Relaxed structures from a DFT study of interstitial H near the interface of SiO2 on the polar faces of 4H-SiC

They can include metastable forms and reference structures, such as a clean host or a free molecule. Learned potentials proposed many of the starting structures, and made any amorphous part.

A periodic cell (C91H9O63Si120, charge -1), relaxed in r2SCAN:
283
Lattice="11.0972 0 0 -0.4268 11.089 0 -0.8096 0.6209 25.9901" pbc="T T T"
C 2.087 2.925 0.081
C 4.132 4.725 0.505
C 4.944 1.647 0.618
C 3.15 7.655 0.649
C 7.949 1.048 0.741
C 6.166 6.891 0.699
C 8.251 9.022 0.709
C 10.786 0.06 0.764
C 10.021 3.038 0.754
C 7.047 3.903 0.781
C 0.956 5.293 0.769
C 9.175 6.069 0.819
C 0.17 8.288 0.813
C 5.276 9.836 0.791
C 2.26 10.65 0.789
Si 3.653 2.961 1.107
Si 2.741 5.869 1.177
Si 6.596 2.184 1.336
Si 0.701 3.394 1.279
Si 5.767 5.164 1.295
Si 4.865 8.1 1.335
Si 7.016 10.329 1.272
Si 8.766 4.306 1.382
Si -0.22 6.574 1.443
Si 7.851 7.324 1.359
Si 1.867 8.87 1.352
Si 9.959 9.478 1.384
Si 4 11.076 1.359
Si 1.309 0.728 1.521
Si 9.641 1.363 1.479
C 3.583 2.877 3.09
C 2.75 5.834 3.131
C 6.585 2.143 3.228
C 0.641 3.576 3.224
C 5.727 5.106 3.196
C 7.864 7.307 3.244
C 4.871 8.068 3.222
C 1.894 8.791 3.245
C 7.024 10.304 3.197
C 4.023 11.033 3.243
C 9.601 1.376 3.325
C 8.741 4.339 3.26
C -0.233 6.56 3.298
C 9.985 9.497 3.275
C 1.445 0.586 3.383
Si 3.156 1.159 3.85
Si 5.283 3.371 3.804
Si 2.329 4.106 3.791
Si 4.442 6.333 3.819
Si 1.491 7.055 3.846
Si 6.583 8.562 3.837
Si 6.159 0.421 3.853
Si 0.217 1.879 3.917
Si 8.297 2.618 3.878
Si 10.466 4.811 3.86
Si 7.439 5.576 3.851
Si 9.57 7.784 3.896
Si 3.593 9.301 3.863
Si 0.603 9.98 3.924
Si 8.722 10.74 3.896
C 5.295 3.363 5.725
C 2.339 4.105 5.726
C 7.436 5.577 5.749
C 4.448 6.33 5.731
C 6.581 8.551 5.743
C 6.16 0.403 5.754
C 3.175 1.159 5.766
C 0.186 1.883 5.806
C 8.287 2.615 5.768
C 10.441 4.827 5.76
C 1.487 7.053 5.752
C 9.572 7.786 5.783
C 3.595 9.29 5.767
C 0.603 9.987 5.818
C 8.717 10.739 5.786
Si 1.467 0.646 6.399
Si 9.571 1.381 6.387
Si 6.574 2.125 6.366
Si 3.601 2.876 6.38
Si 0.634 3.61 6.375
Si 8.726 4.343 6.364
Si 5.72 5.092 6.35
Si 2.756 5.822 6.375
Si -0.224 6.556 6.366
Si 7.854 7.309 6.365
Si 4.875 8.053 6.371
Si 1.897 8.773 6.403
Si 9.996 9.507 6.415
Si 7.007 10.265 6.394
Si 4.026 11.014 6.388
C 5.719 5.095 8.245
C 7.853 7.317 8.248
C 1.47 0.654 8.301
C 9.567 1.378 8.267
C 6.572 2.115 8.26
C 3.606 2.872 8.29
C 0.639 3.615 8.264
C 8.726 4.343 8.252
C 2.753 5.826 8.284
C -0.22 6.565 8.253
C 4.878 8.05 8.274
C 1.902 8.778 8.297
C 9.997 9.519 8.302
C 7.005 10.266 8.294
C 4.026 11.007 8.294
Si 6.986 3.844 8.838
Si 9.155 6.099 8.832
Si 7.865 0.905 8.917
Si 4.875 1.639 8.939
Si 1.902 2.386 8.926
Si 10.034 3.093 8.854
Si 4.026 4.593 8.919
Si 1.047 5.332 8.914
Si 6.155 6.815 8.891
Si 3.182 7.549 8.924
Si 0.189 8.285 8.909
Si 8.285 9.031 8.914
Si 5.3 9.77 8.925
Si 2.323 10.508 8.921
Si -0.673 11.252 8.915
C 10.045 3.083 10.721
C 6.978 3.836 10.696
C 9.155 6.107 10.686
C 7.87 0.91 10.835
C 1.901 2.396 10.84
C 4.031 4.596 10.834
C 1.045 5.33 10.831
C 6.158 6.816 10.795
C 3.186 7.553 10.835
C 0.186 8.282 10.805
C 8.286 9.032 10.813
C 5.302 9.771 10.836
C 2.32 10.511 10.816
C -0.675 11.261 10.813
C 4.873 1.638 10.876
Si 8.725 4.342 11.113
Si 1.465 0.662 11.421
Si 5.764 5.079 11.399
Si -0.265 6.548 11.409
Si 7.874 7.286 11.4
Si 1.89 8.786 11.431
Si 10.005 9.53 11.409
Si 9.58 1.413 11.46
Si 6.598 2.152 11.458
Si 3.594 2.888 11.507
Si 0.598 3.609 11.465
Si 2.758 5.83 11.465
Si 4.895 8.047 11.473
Si 7.011 10.267 11.452
Si 4.015 10.986 11.488
C 8.732 4.327 12.84
C 1.47 0.665 13.282
C 5.808 5.068 13.284
C -0.292 6.522 13.316
C 7.893 7.259 13.302
C 1.872 8.784 13.31
C 10.01 9.546 13.283
C 7.013 10.268 13.345
C 9.578 1.441 13.446
C 6.613 2.165 13.397
C 0.559 3.614 13.426
C 2.777 5.846 13.376
C 4.913 8.043 13.422
C 4.014 10.969 13.415
C 3.577 2.908 13.476
Si 7.629 5.426 13.815
Si 8.349 2.867 13.897
Si 10.188 4.781 13.868
Si 4.548 6.286 13.938
Si 1.414 7.06 13.913
Si 9.589 7.803 13.866
Si 0.612 10.033 13.903
Si 8.723 10.767 13.945
Si 6.163 0.417 13.98
Si 3.158 1.135 13.976
Si 0.22 1.862 14.008
Si 5.341 3.4 13.976
Si 6.655 8.516 13.98
Si 3.551 9.205 14.046
Si 2.242 4.183 14.058
C 8.711 4.394 15.166
H 1.255 7.133 15.36
O 9.53 7.938 15.5
O 6.053 0.429 15.599
O 2.956 1.016 15.61
O 5.505 3.612 15.611
O 4.788 6.152 15.57
O 6.981 8.557 15.617
O 0.667 10.202 15.553
O 8.728 10.513 15.58
O 0.427 1.65 15.672
O 1.993 4.469 15.678
O 3.324 8.935 15.667
Si 8.48 9.003 16.149
Si 1.53 0.536 16.24
H 8.691 4.435 16.252
Si 5.185 4.902 16.537
H 10.396 1.749 17.096
Si 2.399 5.123 17.114
O 2.445 6.74 17.112
Si 3.082 8.238 17.127
Si 6.218 0.747 17.16
O 7.444 1.786 17.327
O 3.88 4.56 17.429
O 6.278 5.271 17.664
O 8.752 8.96 17.716
O 4.88 1.456 17.759
O 4.547 8.171 17.795
O 1.23 11.497 17.841
O 6.076 10.405 17.883
O 10.011 1.528 17.957
O 2.098 9.099 18.083
O 1.498 4.574 18.34
Si 8.605 2.156 18.394
O 8.729 3.779 18.521
O 8.954 6.485 18.709
Si 5.577 9.063 18.651
Si 8.392 7.99 18.955
Si 1.483 10.319 18.958
O 6.778 8.063 19.057
Si 4.557 2.211 19.163
O 2.998 2.606 19.302
Si 5.891 5.032 19.263
O 5.498 3.476 19.425
Si 8.713 5.078 19.495
Si 1.886 3.71 19.674
H 4.84 5.928 19.733
O 0.065 10.006 19.653
O 8.159 1.46 19.784
O 4.843 9.544 19.992
O 7.236 5.229 20.143
O 0.535 2.999 20.215
O 2.507 10.666 20.186
O 4.973 1.153 20.301
O 9.044 8.595 20.287
O 9.815 4.875 20.649
Si 4.061 10.758 20.695
Si -1.003 9.696 20.83
O 2.435 4.678 20.88
Si 8.675 1.175 21.288
Si -0.505 3.612 21.316
O 9.265 11.001 21.301
O 9.524 2.488 21.729
O 1.027 6.709 21.762
O -0.233 9.036 22.085
O 7.357 0.924 22.206
Si 1.66 5.275 22.188
O 4.534 10.661 22.239
O 0.429 4.229 22.508
Si 0.175 7.645 22.781
Si 5.629 11.541 23.079
O 9.931 6.817 23.206
O 2.564 5.559 23.495
O 5.23 1.629 23.77
O 1.139 7.93 24.049
O 8.845 4.46 24.085
O 4.1 3.732 24.226
O 6.651 8.292 24.25
O 2.658 1.556 24.313
O 9.725 2.008 24.306
O 5.115 6.019 24.282
O 3.915 8.186 24.291
O 8.7 10.363 24.324
O 6.155 10.7 24.338
O -0.012 11.262 24.338
O 2.362 10.129 24.389
Si 9.543 5.905 24.488
Si 3.71 5.222 24.61
Si 4.082 2.221 24.724
Si 5.321 7.537 24.823
Si 2.422 8.572 24.799
Si 7.303 9.688 24.848
Si 1.481 11.354 24.935
Si 9.614 11.616 24.906
Si 8.781 3.119 25.04
O 7.415 2.15 25.323
H 1.419 4.277 25.268
O -0.155 5.818 25.314
O 8.442 6.743 25.347
H 1.022 2.619 25.576
H 6.265 4.513 25.677
H -0.659 8.859 25.707
H 4.438 10.459 25.689

A periodic cell (C91H9O63Si120, charge -1), relaxed in r2SCAN:
283
Lattice="11.0972 0 0 -0.4268 11.089 0 -0.8096 0.6209 25.9901" pbc="T T T"
C 4.081 4.644 0.62
C 3.169 7.619 0.631
C 4.926 1.646 0.663
C 6.158 6.863 0.734
C 8.276 9.02 0.715
C 10.849 0.108 0.777
C 7.957 1.042 0.75
C 1.891 2.38 0.789
C 10.017 3.05 0.797
C 7.034 3.895 0.795
C 0.98 5.302 0.756
C 9.19 6.068 0.825
C 0.186 8.286 0.814
C 5.302 9.819 0.789
C 2.318 10.56 0.766
Si 2.779 5.834 1.197
Si 3.634 2.93 1.259
Si 5.725 5.128 1.312
Si 4.878 8.081 1.334
Si 1.903 8.814 1.343
Si 7.032 10.319 1.27
Si 1.463 0.664 1.387
Si 6.589 2.184 1.352
Si 0.612 3.577 1.393
Si 8.735 4.318 1.393
Si -0.218 6.582 1.45
Si 7.847 7.315 1.362
Si 9.982 9.495 1.383
Si 4.035 11.053 1.362
Si 9.632 1.364 1.502
C 6.595 2.153 3.249
C 3.621 2.893 3.199
C 5.743 5.114 3.233
C 2.747 5.85 3.163
C 4.877 8.073 3.229
C 1.906 8.805 3.241
C 7.035 10.311 3.2
C 1.47 0.666 3.274
C 9.603 1.388 3.341
C 0.621 3.609 3.279
C 8.74 4.357 3.274
C -0.22 6.574 3.307
C 7.88 7.318 3.252
C 10.001 9.519 3.27
C 4.035 11.036 3.251
Si 2.345 4.127 3.836
Si 4.454 6.338 3.836
Si 6.591 8.569 3.841
Si 6.171 0.43 3.864
Si 3.188 1.179 3.868
Si 0.213 1.895 3.927
Si 8.299 2.634 3.895
Si 5.312 3.392 3.857
Si 10.448 4.843 3.9
Si 7.441 5.593 3.87
Si 1.499 7.073 3.866
Si 9.582 7.803 3.897
Si 3.608 9.307 3.869
Si 0.621 10.025 3.885
Si 8.726 10.75 3.902
C 4.457 6.344 5.748
C 6.592 8.565 5.748
C 6.172 0.416 5.765
C 3.185 1.169 5.777
C 0.203 1.896 5.807
C 8.3 2.632 5.782
C 5.317 3.38 5.764
C 2.345 4.125 5.754
C 10.446 4.85 5.784
C 7.45 5.597 5.767
C 1.493 7.076 5.767
C 9.586 7.808 5.785
C 3.609 9.303 5.772
C 0.623 10.029 5.786
C 8.726 10.755 5.789
Si 1.484 0.667 6.411
Si 9.581 1.395 6.393
Si 6.588 2.137 6.386
Si 3.616 2.891 6.396
Si 0.642 3.628 6.39
Si 8.731 4.362 6.384
Si 5.734 5.112 6.371
Si 2.765 5.845 6.392
Si -0.215 6.58 6.382
Si 7.867 7.328 6.374
Si 4.887 8.067 6.379
Si 1.909 8.799 6.399
Si 10.012 9.532 6.407
Si 7.017 10.277 6.402
Si 4.039 11.025 6.398
C 1.481 0.67 8.306
C 9.579 1.391 8.271
C 6.585 2.127 8.275
C 3.616 2.886 8.3
C 0.645 3.628 8.273
C 8.734 4.358 8.266
C 5.73 5.113 8.26
C 2.761 5.844 8.295
C -0.212 6.583 8.262
C 7.865 7.334 8.255
C 4.89 8.066 8.28
C 1.909 8.8 8.293
C 10.013 9.537 8.296
C 7.017 10.281 8.3
C 4.038 11.021 8.3
Si 9.164 6.115 8.842
Si 7.877 0.918 8.928
Si 4.887 1.652 8.949
Si 1.912 2.401 8.934
Si 10.04 3.107 8.862
Si 6.995 3.859 8.851
Si 4.037 4.609 8.927
Si 1.054 5.348 8.92
Si 6.166 6.833 8.902
Si 3.192 7.569 8.925
Si 0.2 8.303 8.913
Si 8.299 9.047 8.917
Si 5.312 9.785 8.934
Si 2.335 10.525 8.927
Si -0.662 11.267 8.92
C 10.05 3.094 10.725
C 6.986 3.849 10.705
C 9.163 6.12 10.693
C 7.88 0.923 10.843
C 1.91 2.409 10.841
C 4.041 4.61 10.835
C 1.052 5.344 10.831
C 6.168 6.831 10.804
C 3.196 7.573 10.832
C 0.195 8.297 10.807
C 8.298 9.046 10.815
C 5.313 9.785 10.842
C 2.33 10.526 10.819
C -0.666 11.275 10.816
C 4.884 1.649 10.881
Si 8.733 4.355 11.12
Si 1.474 0.676 11.424
Si 5.773 5.093 11.406
Si -0.256 6.562 11.412
Si 7.883 7.3 11.408
Si 1.899 8.801 11.433
Si 10.015 9.543 11.415
Si 9.589 1.426 11.469
Si 6.608 2.165 11.467
Si 3.606 2.899 11.506
Si 0.603 3.62 11.462
Si 2.768 5.848 11.456
Si 4.903 8.062 11.479
Si 7.023 10.28 11.458
Si 4.024 10.998 11.495
C 8.739 4.338 12.845
C 1.478 0.676 13.282
C 5.817 5.08 13.29
C -0.284 6.533 13.317
C 7.902 7.271 13.308
C 1.88 8.797 13.309
C 10.018 9.558 13.287
C 7.023 10.279 13.348
C 6.621 2.177 13.404
C 0.565 3.622 13.41
C 2.788 5.863 13.352
C 4.92 8.056 13.426
C 4.021 10.98 13.421
C 9.586 1.452 13.451
C 3.587 2.916 13.465
Si 7.638 5.437 13.822
Si 8.357 2.879 13.904
Si 10.199 4.791 13.868
Si 4.552 6.299 13.937
Si 1.425 7.07 13.905
Si 9.598 7.815 13.873
Si 0.619 10.044 13.903
Si 6.173 0.427 13.982
Si 3.163 1.146 13.98
Si 0.229 1.874 14.008
Si 5.346 3.413 13.982
Si 2.255 4.194 14.011
Si 6.663 8.527 13.986
Si 8.731 10.777 13.953
Si 3.556 9.215 14.055
C 8.724 4.406 15.171
H 1.271 7.142 15.352
O 9.539 7.948 15.506
O 6.074 0.431 15.598
O 2.955 1.027 15.613
O 5.49 3.626 15.616
O 2.01 4.492 15.609
O 4.771 6.164 15.569
O 6.988 8.564 15.621
O 0.67 10.211 15.55
O 8.735 10.519 15.587
O 0.432 1.661 15.671
O 3.317 8.937 15.673
Si 1.529 0.543 16.244
Si 8.486 9.009 16.16
H 8.707 4.446 16.257
Si 5.159 4.916 16.544
H 10.389 1.75 17.101
Si 2.363 5.126 17.055
O 2.409 6.744 17.113
Si 3.066 8.235 17.134
Si 6.224 0.74 17.163
O 7.442 1.78 17.35
O 3.84 4.58 17.419
O 4.878 1.442 17.738
O 6.249 5.282 17.671
O 8.75 8.962 17.728
O 4.535 8.161 17.794
O 1.21 11.486 17.842
O 6.078 10.392 17.872
O 10.003 1.514 17.956
O 1.374 4.469 18.142
O 2.085 9.098 18.09
Si 8.61 2.162 18.405
O 8.733 3.787 18.496
Si 5.565 9.058 18.647
O 8.936 6.49 18.721
Si 8.384 7.996 18.971
Si 1.466 10.316 18.968
Si 4.516 2.21 19.125
O 6.77 8.067 19.066
O 2.943 2.563 19.187
Si 5.864 5.036 19.274
O 5.433 3.488 19.403
Si 1.809 3.666 19.496
Si 8.702 5.072 19.489
O 0.052 10.007 19.674
O 8.177 1.499 19.816
H 4.838 5.952 19.755
O 4.823 9.559 19.972
O 0.493 2.962 20.122
O 7.224 5.195 20.139
O 2.488 10.665 20.194
O 4.93 1.173 20.283
O 9.033 8.603 20.305
O 2.375 4.759 20.548
O 9.808 4.865 20.635
Si 4.047 10.771 20.683
Si 10.085 9.701 20.858
Si 8.691 1.207 21.32
Si -0.461 3.62 21.276
O 9.254 11.007 21.33
O 0.996 6.76 21.611
O 9.581 2.499 21.758
Si 1.756 5.348 21.934
O -0.248 9.044 22.124
O 7.363 0.972 22.239
O 4.548 10.675 22.215
O 0.559 4.273 22.37
Si 0.216 7.623 22.732
O 2.937 5.661 22.953
Si 5.641 11.515 23.092
O 9.995 6.78 23.205
O 5.217 1.5 23.899
O 1.222 7.828 23.994
O 8.858 4.464 24.113
O 4.231 3.697 24.195
O 9.734 2.016 24.326
O 6.67 8.189 24.32
O 3.981 8.29 24.299
O 2.32 10.102 24.32
O 6.196 10.608 24.288
O -0.009 11.266 24.344
O 2.629 1.591 24.381
O 4.922 5.973 24.413
O 8.723 10.337 24.361
Si 3.42 5.079 24.474
Si 9.605 5.887 24.489
H 2.028 4.539 24.648
Si 4.082 2.234 24.758
Si 5.28 7.463 24.847
Si 2.458 8.554 24.76
Si 7.322 9.615 24.848
Si 1.493 11.334 24.911
Si 9.62 11.616 24.903
Si 8.793 3.126 25.06
O 7.436 2.15 25.343
O -0.094 5.694 25.316
O 8.561 6.775 25.366
H 1.023 3.034 25.683
H 6.204 4.522 25.688
H -0.647 8.856 25.709
H 4.461 10.446 25.686

A periodic cell (C91H9O63Si120, charge -1), relaxed in r2SCAN:
283
Lattice="11.0972 0 0 -0.4268 11.089 0 -0.8096 0.6209 25.9901" pbc="T T T"
C 4.928 1.648 0.672
C 6.17 6.824 0.693
C 3.178 7.588 0.652
C 8.276 9.029 0.717
C 10.862 0.104 0.792
C 7.968 1.036 0.763
C 1.905 2.371 0.815
C 10.026 3.047 0.818
C 7.036 3.889 0.8
C 4.057 4.604 0.826
C 0.992 5.291 0.779
C 9.201 6.063 0.823
C 0.193 8.278 0.823
C 5.308 9.803 0.806
C 2.328 10.544 0.785
Si 3.641 2.932 1.323
Si 5.697 5.094 1.336
Si 2.795 5.799 1.259
Si 4.888 8.054 1.333
Si 7.035 10.316 1.295
Si 1.477 0.655 1.407
Si 6.594 2.178 1.357
Si 0.624 3.568 1.416
Si 8.738 4.314 1.402
Si 7.855 7.304 1.35
Si 1.913 8.794 1.36
Si 9.989 9.49 1.392
Si 4.043 11.045 1.373
Si 9.641 1.358 1.519
Si -0.209 6.571 1.458
C 2.736 5.847 3.218
C 7.882 7.307 3.246
C 4.887 8.05 3.23
C 7.038 10.301 3.216
C 1.475 0.651 3.292
C 6.6 2.142 3.256
C 3.619 2.856 3.257
C 0.628 3.597 3.299
C 8.745 4.348 3.284
C 5.762 5.107 3.263
C -0.218 6.563 3.317
C 1.91 8.79 3.256
C 10.004 9.509 3.278
C 4.041 11.022 3.263
C 9.609 1.377 3.356
Si 6.596 8.554 3.847
Si 6.174 0.42 3.877
Si 3.191 1.157 3.901
Si 0.219 1.883 3.942
Si 8.302 2.625 3.904
Si 5.314 3.38 3.875
Si 2.352 4.112 3.866
Si 10.452 4.832 3.911
Si 7.448 5.585 3.886
Si 4.457 6.32 3.854
Si 1.497 7.063 3.895
Si 9.583 7.792 3.902
Si 3.616 9.289 3.874
Si 0.625 10.012 3.896
Si 8.731 10.739 3.914
C 6.173 0.404 5.778
C 3.186 1.146 5.804
C 0.206 1.882 5.822
C 8.302 2.621 5.793
C 5.322 3.366 5.782
C 2.346 4.11 5.779
C 10.448 4.838 5.797
C 7.458 5.587 5.782
C 4.46 6.331 5.765
C 1.489 7.067 5.791
C 9.586 7.797 5.792
C 6.595 8.551 5.756
C 3.612 9.286 5.78
C 0.623 10.015 5.797
C 8.727 10.742 5.8
Si 1.484 0.651 6.427
Si 9.582 1.383 6.403
Si 6.591 2.125 6.399
Si 3.619 2.874 6.41
Si 0.644 3.615 6.404
Si 8.734 4.35 6.396
Si 5.739 5.099 6.382
Si 2.765 5.833 6.405
Si -0.217 6.569 6.395
Si 7.87 7.316 6.386
Si 4.89 8.052 6.39
Si 1.909 8.787 6.411
Si 10.013 9.518 6.416
Si 7.018 10.264 6.411
Si 4.041 11.006 6.413
C 1.479 0.655 8.32
C 9.578 1.377 8.281
C 6.587 2.113 8.287
C 3.618 2.87 8.312
C 0.643 3.614 8.285
C 8.733 4.344 8.277
C 5.733 5.1 8.271
C 2.762 5.832 8.307
C -0.215 6.571 8.274
C 7.864 7.322 8.267
C 4.892 8.054 8.29
C 1.909 8.789 8.304
C 10.012 9.523 8.307
C 7.017 10.267 8.311
C 4.04 11.004 8.314
Si 7.876 0.904 8.938
Si 1.912 2.387 8.94
Si 10.038 3.092 8.87
Si 6.994 3.845 8.862
Si 4.039 4.595 8.932
Si 1.052 5.335 8.926
Si 9.162 6.102 8.852
Si 6.166 6.819 8.913
Si 3.192 7.559 8.931
Si 0.2 8.29 8.923
Si 8.299 9.034 8.927
Si 5.313 9.771 8.946
Si 2.335 10.511 8.938
Si -0.664 11.253 8.93
Si 4.888 1.635 8.958
C 10.044 3.079 10.731
C 6.983 3.834 10.717
C 9.159 6.106 10.704
C 1.908 2.394 10.845
C 4.042 4.595 10.838
C 1.048 5.331 10.834
C 6.165 6.818 10.816
C 3.195 7.564 10.834
C 0.194 8.284 10.818
C 8.296 9.032 10.827
C 2.329 10.512 10.83
C -0.669 11.26 10.826
C 7.878 0.908 10.854
C 4.885 1.631 10.889
C 5.311 9.771 10.855
Si 8.73 4.34 11.128
Si 1.472 0.662 11.43
Si 5.77 5.079 11.416
Si 2.768 5.839 11.443
Si -0.259 6.548 11.419
Si 7.881 7.286 11.419
Si 1.898 8.788 11.441
Si 10.012 9.529 11.425
Si 9.585 1.411 11.476
Si 6.606 2.15 11.478
Si 3.606 2.881 11.502
Si 0.598 3.605 11.457
Si 4.899 8.049 11.489
Si 7.021 10.266 11.469
Si 4.022 10.982 11.507
C 8.734 4.324 12.854
C 1.474 0.66 13.288
C 5.813 5.067 13.303
C 2.788 5.855 13.326
C -0.288 6.519 13.326
C 7.898 7.257 13.32
C 1.876 8.782 13.319
C 10.013 9.542 13.298
C 6.616 2.163 13.419
C 0.56 3.604 13.396
C 4.913 8.042 13.439
C 7.018 10.264 13.359
C 4.016 10.963 13.438
C 9.581 1.437 13.458
C 3.587 2.897 13.453
Si 7.636 5.422 13.833
Si 8.354 2.864 13.912
Si 10.198 4.774 13.87
Si 4.542 6.284 13.939
Si 1.425 7.05 13.9
Si 9.594 7.8 13.886
Si 0.615 10.029 13.91
Si 6.167 0.411 13.995
Si 3.157 1.132 13.984
Si 0.225 1.861 14.007
Si 5.338 3.4 13.988
Si 2.26 4.178 13.955
Si 6.656 8.512 13.995
Si 8.726 10.762 13.962
Si 3.547 9.195 14.077
C 8.726 4.389 15.179
H 1.284 7.114 15.347
O 2.039 4.504 15.532
O 9.529 7.936 15.521
O 6.071 0.408 15.613
O 2.944 1.019 15.618
O 5.458 3.614 15.626
O 4.727 6.148 15.578
O 6.974 8.551 15.631
O 0.664 10.198 15.557
O 8.727 10.505 15.596
O 0.422 1.65 15.671
O 3.302 8.9 15.698
Si 1.517 0.533 16.246
Si 8.471 8.996 16.168
H 8.713 4.429 16.265
Si 5.107 4.898 16.554
Si 2.312 5.098 16.997
H 10.342 1.733 17.059
O 2.351 6.713 17.145
Si 6.178 0.737 17.176
Si 3.015 8.209 17.161
O 7.398 1.768 17.384
O 3.779 4.562 17.421
O 4.832 1.473 17.708
O 6.192 5.271 17.686
O 8.711 8.957 17.74
O 1.19 11.476 17.847
O 9.969 1.506 17.922
O 1.237 4.299 17.9
O 4.463 8.157 17.874
O 5.987 10.396 17.917
O 2.021 9.076 18.103
Si 8.59 2.157 18.406
O 8.708 3.783 18.495
O 8.883 6.489 18.74
Si 5.506 9.061 18.707
Si 8.338 7.999 18.985
Si 1.433 10.31 18.98
Si 4.448 2.217 19.099
O 6.726 8.073 19.092
O 2.865 2.53 19.156
Si 1.671 3.6 19.3
Si 5.812 5.038 19.288
O 5.332 3.507 19.426
Si 8.66 5.063 19.492
O 0.016 10.025 19.693
O 8.192 1.51 19.834
H 4.814 5.979 19.779
O 0.399 2.913 20.023
O 7.183 5.162 20.147
O 4.816 9.561 20.069
O 4.889 1.179 20.245
O 2.154 4.876 20.162
O 2.465 10.652 20.206
O 8.997 8.608 20.314
O 9.783 4.859 20.631
Si 4.016 10.799 20.719
Si 10.052 9.7 20.873
Si -0.467 3.604 21.226
Si 8.687 1.221 21.343
O 9.223 11.001 21.366
O 1.071 6.795 21.619
Si 1.777 5.338 21.655
O 9.6 2.5 21.784
O -0.274 9.019 22.121
O 0.653 4.259 22.231
O 7.348 1.04 22.258
O 4.496 10.81 22.266
O 3.205 5.392 22.38
Si 0.229 7.614 22.734
Si 6.035 0.563 23.127
O 10.038 6.724 23.191
O 5.234 1.745 23.866
Si 3.702 5.346 23.934
O 1.214 7.85 23.992
O 8.886 4.45 24.123
O 5.195 6.018 24.123
O 3.847 3.798 24.256
O 3.985 8.204 24.28
O 6.692 8.296 24.291
O 8.692 10.418 24.349
O 6.141 10.722 24.325
O 2.644 1.539 24.378
O 9.811 2.043 24.353
O 2.368 10.062 24.367
O 0.009 11.216 24.365
Si 9.639 5.869 24.501
H 2.614 6.035 24.585
Si 4.02 2.31 24.781
Si 5.358 7.491 24.809
Si 2.471 8.502 24.791
Si 7.296 9.722 24.855
Si 1.515 11.289 24.935
Si 9.651 11.632 24.922
Si 8.831 3.121 25.083
O -0.053 5.672 25.324
O 7.486 2.125 25.352
O 8.58 6.761 25.357
H 1.049 3.02 25.708
H 6.22 4.522 25.693
H -0.639 8.848 25.718
H 4.466 10.44 25.703
